Relaxed structures: P63/mmc Co(10-11) on Cmc21 Al4CO4(110)

4 cells of Co(10-11) on 1 of Al4CO4(110), with [1-210] along [1-10]; the film is strained by +3.9% and +0.0% in the plane and −2.1% along its normal. The learned potential PET-MAD placed the film on the substrate, for up to three pairs of terminations. DFT then relaxed up to 6 Å on each side of the interface, with the rest of the substrate held and the rest of the film rigid, and the same atoms of each slab alone.

The interface (Al32C8Co56O32), relaxed in r2SCAN+rVV10:
128
Lattice="5.126 0 0 0 9.0732 0 0 0 46.08" pbc="T T F"
O 0.474 2.805 6.945
Al 4.39 1.924 7.769
Al 1.533 3.632 7.969
O 4.766 0.342 8.233
C 3.118 2.967 8.758
O 0.58 4.894 8.801
O 3.067 6.008 8.9
Al 1.474 6.336 9.347
Al 3.996 4.625 9.374
Al 4.904 9.049 9.909
Al 2.468 1.869 10.198
O 3.256 0.305 10.584
O 0.736 1.397 10.606
C 0.732 7.489 10.613
O 4.222 4.814 11.167
Al 2.175 8.342 11.583
O 2.462 2.725 11.773
Al 4.776 6.43 11.756
O 3.298 7.243 12.349
Al 0.98 1.893 12.356
Al 3.605 3.798 12.54
O 1.604 0.299 12.966
C 5.036 2.943 13.517
O 5.043 5.942 13.522
O 2.533 4.835 13.592
Al 3.314 6.432 13.938
Al 0.853 4.527 14.154
Al 1.713 9.064 14.734
Al 4.379 1.895 14.949
O 0.034 0.299 15.295
O 2.65 1.405 15.365
C 2.657 7.48 15.37
O 0.963 4.835 15.921
Al 4.091 8.337 16.337
O 4.395 2.708 16.542
Al 1.576 6.432 16.516
Al 2.912 1.895 17.124
O 0.093 7.245 17.098
Al 0.397 3.8 17.303
O 3.525 0.299 17.718
C 1.831 2.943 18.27
O 4.454 4.835 18.345
O 1.838 5.942 18.274
Al 0.11 6.432 18.69
Al 2.775 4.527 18.906
Al 3.635 9.064 19.486
Al 1.174 1.895 19.702
O 1.955 0.299 20.047
O 4.572 1.405 20.118
C 4.578 7.48 20.122
O 2.897 4.832 20.679
Al 0.886 8.331 21.082
O 1.196 2.71 21.298
Al 3.523 6.423 21.285
O 2.031 7.246 21.839
Al 4.838 1.906 21.88
Al 2.312 3.816 22.063
O 0.26 0.283 22.432
C 3.755 2.968 23.044
O 1.236 4.841 23.094
O 3.755 5.925 23.061
Al 2.025 6.424 23.419
Al 4.712 4.511 23.753
Al 0.431 0.09 24.212
Al 2.98 1.815 24.296
O 1.363 1.492 24.679
O 3.86 0.35 24.771
C 1.317 7.525 24.79
O 4.902 4.803 25.497
Al 2.782 8.317 25.697
Al 0.323 6.422 25.993
O 3.973 7.279 26.469
Co 0.006 4.232 27.45
Co 2.526 4.224 27.8
Co 1.397 8.799 27.798
Co 4.047 8.861 27.809
Co 2.709 1.76 28.082
Co 0.175 1.861 28.068
Co 3.931 6.345 28.238
Co 1.425 6.341 28.266
Co 3.997 3.289 29.466
Co 1.405 3.261 29.557
Co 0.12 7.827 29.619
Co 2.687 7.882 29.58
Co 0.118 5.278 29.915
Co 1.41 0.855 29.968
Co 3.99 0.884 29.958
Co 2.701 5.328 29.994
Co 0.119 2.332 31.416
Co 2.698 2.325 31.402
Co 1.412 6.821 31.407
Co 3.978 6.839 31.413
Co 1.407 4.412 31.816
Co 3.977 4.409 31.806
Co 0.133 8.969 31.807
Co 2.697 8.96 31.807
Co 1.414 1.322 33.3
Co 3.977 1.322 33.3
Co 0.132 5.859 33.3
Co 2.695 5.859 33.3
Co 0.132 3.423 33.607
Co 2.695 3.423 33.607
Co 1.414 7.96 33.607
Co 3.977 7.96 33.607
Co 0.132 0.317 35.143
Co 2.695 0.317 35.143
Co 1.414 4.854 35.143
Co 3.977 4.854 35.143
Co 1.414 2.418 35.451
Co 3.977 2.418 35.451
Co 0.132 6.954 35.451
Co 2.695 6.954 35.451
Co 0.132 3.848 36.987
Co 2.695 3.848 36.987
Co 1.414 8.385 36.987
Co 3.977 8.385 36.987
Co 0.132 1.412 37.294
Co 2.695 1.412 37.294
Co 1.414 5.949 37.294
Co 3.977 5.949 37.294
Co 1.414 2.843 38.831
Co 3.977 2.843 38.831
Co 0.132 7.379 38.831
Co 2.695 7.379 38.831
Co 1.414 0.407 39.138
Co 3.977 0.407 39.138
Co 0.132 4.944 39.138
Co 2.695 4.944 39.138

The strained slab of P63/mmc Co(10-11) alone (Co56), relaxed in r2SCAN+rVV10:
56
Lattice="5.126 0 0 0 9.0732 0 0 0 25.6" pbc="T T F"
Co 0.133 4.252 7.129
Co 2.696 4.252 7.129
Co 1.414 8.789 7.129
Co 3.977 8.789 7.129
Co 0.133 1.863 7.466
Co 2.696 1.863 7.466
Co 1.414 6.4 7.466
Co 3.977 6.4 7.466
Co 1.414 3.27 8.921
Co 3.977 3.27 8.921
Co 0.133 7.806 8.921
Co 2.696 7.806 8.921
Co 1.414 0.831 9.287
Co 3.977 0.831 9.287
Co 0.133 5.368 9.287
Co 2.696 5.368 9.287
Co 0.133 2.286 10.773
Co 2.696 2.286 10.773
Co 1.414 6.823 10.773
Co 3.977 6.823 10.773
Co 1.414 4.394 11.138
Co 3.977 4.394 11.138
Co 0.133 8.931 11.138
Co 2.696 8.931 11.138
Co 1.414 1.28 12.646
Co 3.977 1.28 12.646
Co 0.133 5.817 12.646
Co 2.696 5.817 12.646
Co 0.133 3.381 12.954
Co 2.696 3.381 12.954
Co 1.414 7.918 12.954
Co 3.977 7.918 12.954
Co 0.133 0.275 14.49
Co 2.696 0.275 14.49
Co 1.414 4.811 14.49
Co 3.977 4.811 14.49
Co 1.414 2.376 14.797
Co 3.977 2.376 14.797
Co 0.133 6.912 14.797
Co 2.696 6.912 14.797
Co 0.133 3.806 16.334
Co 2.696 3.806 16.334
Co 1.414 8.342 16.334
Co 3.977 8.342 16.334
Co 0.133 1.37 16.641
Co 2.696 1.37 16.641
Co 1.414 5.907 16.641
Co 3.977 5.907 16.641
Co 1.414 2.8 18.178
Co 3.977 2.8 18.178
Co 0.133 7.337 18.178
Co 2.696 7.337 18.178
Co 1.414 0.365 18.485
Co 3.977 0.365 18.485
Co 0.133 4.901 18.485
Co 2.696 4.901 18.485
